Relaxed crystal structures

Sr9LaNi5O20 (I4), relaxed in r2SCAN:
{"group": "I4", "cell": {"a": 8.49, "c": 12.323}, "sites": [["La", "2a", 0, 0, 0.3593], ["Sr", "2a", 0, 0, 0.6444], ["Sr", "8c", 0.4015, 0.7994, 0.358], ["Sr", "8c", 0.4002, 0.8012, 0.6405], ["Ni", "2a", 0, 0, 0.0016], ["Ni", "8c", 0.3999, 0.801, 0.0017], ["O", "8c", 0.1981, 0.8954, 0.0001], ["O", "4b", 0, 0.5, -0.007], ["O", "8c", 0.5972, 0.6944, -0.0013], ["O", "2a", 0, 0, 0.1607], ["O", "2a", 0, 0, 0.8465], ["O", "8c", 0.4013, 0.8024, 0.1553], ["O", "8c", 0.4009, 0.7924, 0.844]]}

Ba4LaNi3O12 (R-3m), relaxed in r2SCAN:
{"group": "R-3m", "cell": {"a": 5.776, "c": 29.108}, "sites": [["Ba", "6c", 0, 0, 0.1299], ["Ba", "6c", 0, 0, 0.2816], ["La", "3a", 0, 0, 0], ["Ni", "3b", 0, 0, 0.5], ["Ni", "6c", 0, 0, 0.4162], ["O", "18h", 0.4774, 0.5226, 0.126], ["O", "18h", 0.4841, 0.5159, 0.2853]]}

Sr9LaNi5O20 (I4), relaxed in r2SCAN+U:
{"group": "I4", "cell": {"a": 8.546, "c": 12.306}, "sites": [["La", "2a", 0, 0, 0.3592], ["Sr", "2a", 0, 0, 0.644], ["Sr", "8c", 0.4012, 0.7998, 0.3588], ["Sr", "8c", 0.4, 0.8015, 0.64], ["Ni", "2a", 0, 0, 0.0027], ["Ni", "8c", 0.4, 0.8002, 0.0009], ["O", "8c", 0.1996, 0.8978, 0], ["O", "4b", 0, 0.5, -0.0039], ["O", "8c", 0.5978, 0.6952, -0.0013], ["O", "2a", 0, 0, 0.1629], ["O", "2a", 0, 0, 0.8462], ["O", "8c", 0.401, 0.8011, 0.1562], ["O", "8c", 0.4015, 0.792, 0.8431]]}

Sr3NiO5 (P4/mmm), relaxed in r2SCAN:
{"group": "P4/mmm", "cell": {"a": 3.765, "c": 8.738}, "sites": [["Sr", "2h", 0.5, 0.5, 0.2025], ["Sr", "1b", 0, 0, 0.5], ["Ni", "1a", 0, 0, 0], ["O", "2f", 0, 0.5, 0], ["O", "2g", 0, 0, 0.2203], ["O", "1d", 0.5, 0.5, 0.5]]}

Sr12Ni4O19 (Pmmm), relaxed in r2SCAN:
{"group": "Pmmm", "cell": {"a": 7.556, "b": 7.472, "c": 8.753}, "sites": [["Sr", "4u", 0, 0.2579, 0.2089], ["Sr", "4v", 0.5, 0.2512, 0.2022], ["Sr", "2j", 0.2493, 0, 0.5], ["Sr", "2l", 0.2527, 0.5, 0.5], ["Ni", "2i", 0.2577, 0, 0], ["Ni", "2k", 0.249, 0.5, 0], ["O", "1b", 0.5, 0, 0], ["O", "1e", 0, 0.5, 0], ["O", "1f", 0.5, 0.5, 0], ["O", "4y", 0.2263, 0.2423, 0], ["O", "4w", 0.2418, 0, 0.2175], ["O", "4x", 0.2525, 0.5, 0.2205], ["O", "2n", 0, 0.2535, 0.5], ["O", "2p", 0.5, 0.2485, 0.5]]}

Sr15Ni5O24 (Pmmm), relaxed in r2SCAN:
{"group": "Pmmm", "cell": {"a": 3.726, "b": 18.914, "c": 8.755}, "sites": [["Sr", "4v", 0.5, 0.1026, 0.2103], ["Sr", "4v", 0.5, 0.2996, 0.2012], ["Sr", "2t", 0.5, 0.5, 0.2021], ["Sr", "1c", 0, 0, 0.5], ["Sr", "2n", 0, 0.2032, 0.5], ["Sr", "2n", 0, 0.4008, 0.5], ["Ni", "1a", 0, 0, 0], ["Ni", "2m", 0, 0.1996, 0], ["Ni", "2m", 0, 0.4005, 0], ["O", "2m", 0, 0.0934, 0], ["O", "2m", 0, 0.2961, 0], ["O", "1e", 0, 0.5, 0], ["O", "2o", 0.5, 0.1918, 0], ["O", "2o", 0.5, 0.3973, 0], ["O", "2q", 0, 0, 0.2163], ["O", "4u", 0, 0.199, 0.2205], ["O", "4u", 0, 0.3998, 0.2199], ["O", "2p", 0.5, 0.0997, 0.5], ["O", "2p", 0.5, 0.2991, 0.5], ["O", "1h", 0.5, 0.5, 0.5]]}

Ba6Ni2O9 (Pmmm), relaxed in r2SCAN:
{"group": "Pmmm", "cell": {"a": 3.926, "b": 8.02, "c": 9.213}, "sites": [["Ba", "4v", 0.5, 0.2555, 0.2029], ["Ba", "1c", 0, 0, 0.5], ["Ba", "1g", 0, 0.5, 0.5], ["Ni", "1a", 0, 0, 0], ["Ni", "1e", 0, 0.5, 0], ["O", "2m", 0, 0.2233, 0], ["O", "1f", 0.5, 0.5, 0], ["O", "2q", 0, 0, 0.2072], ["O", "2r", 0, 0.5, 0.2116], ["O", "2p", 0.5, 0.2511, 0.5]]}

Sr9LaNi5O20 (Imm2), relaxed in r2SCAN:
{"group": "Imm2", "cell": {"a": 3.789, "b": 19.034, "c": 12.325}, "sites": [["La", "2a", 0, 0, 0.3582], ["Sr", "2a", 0, 0, 0.6447], ["Sr", "4d", 0, 0.201, 0.3564], ["Sr", "4d", 0, 0.3993, 0.3594], ["Sr", "4d", 0, 0.1997, 0.6403], ["Sr", "4d", 0, 0.3986, 0.6399], ["Ni", "2a", 0, 0, -0.0001], ["Ni", "4d", 0, 0.2005, -0.0002], ["Ni", "4d", 0, 0.3997, 0.0029], ["O", "4d", 0, 0.1005, 0.0027], ["O", "4d", 0, 0.3013, -0.0074], ["O", "2b", 0, 0.5, 0.999], ["O", "2b", 0, 0.5, 0.5023], ["O", "4d", 0, 0.2988, 0.4993], ["O", "4d", 0, 0.0963, 0.4953], ["O", "2a", 0, 0, 0.1611], ["O", "2a", 0, 0, 0.846], ["O", "4d", 0, 0.2019, 0.1548], ["O", "4d", 0, 0.3992, 0.1553], ["O", "4d", 0, 0.1992, 0.8437], ["O", "4d", 0, 0.4053, 0.8433]]}

Sr9LaNi5O20 (Cmmm), relaxed in r2SCAN:
{"group": "Cmmm", "cell": {"a": 5.383, "b": 12.319, "c": 26.891}, "sites": [["La", "4i", 0, 0.3593, 0], ["Sr", "8n", 0, 0.3591, 0.2013], ["Sr", "8n", 0, 0.3583, 0.3999], ["Sr", "8n", 0, 0.1407, 0.1031], ["Sr", "8n", 0, 0.1415, 0.3001], ["Sr", "4j", 0, 0.1418, 0.5], ["Ni", "2a", 0, 0, 0], ["Ni", "4k", 0, 0, 0.2007], ["Ni", "4k", 0, 0, 0.4002], ["Ni", "4l", 0, 0.5, 0.1004], ["Ni", "4l", 0, 0.5, 0.3005], ["Ni", "2c", 0.5, 0, 0.5], ["O", "8o", 0.2582, 0, 0.0476], ["O", "8o", 0.25, 0, 0.1491], ["O", "8o", 0.2508, 0, 0.2498], ["O", "8o", 0.2495, 0, 0.3501], ["O", "8o", 0.2502, 0, 0.4501], ["O", "4i", 0, 0.1601, 0], ["O", "8n", 0, 0.1559, 0.1998], ["O", "8n", 0, 0.155, 0.4002], ["O", "8n", 0, 0.3436, 0.0967], ["O", "8n", 0, 0.3448, 0.3004], ["O", "4j", 0, 0.345, 0.5]]}
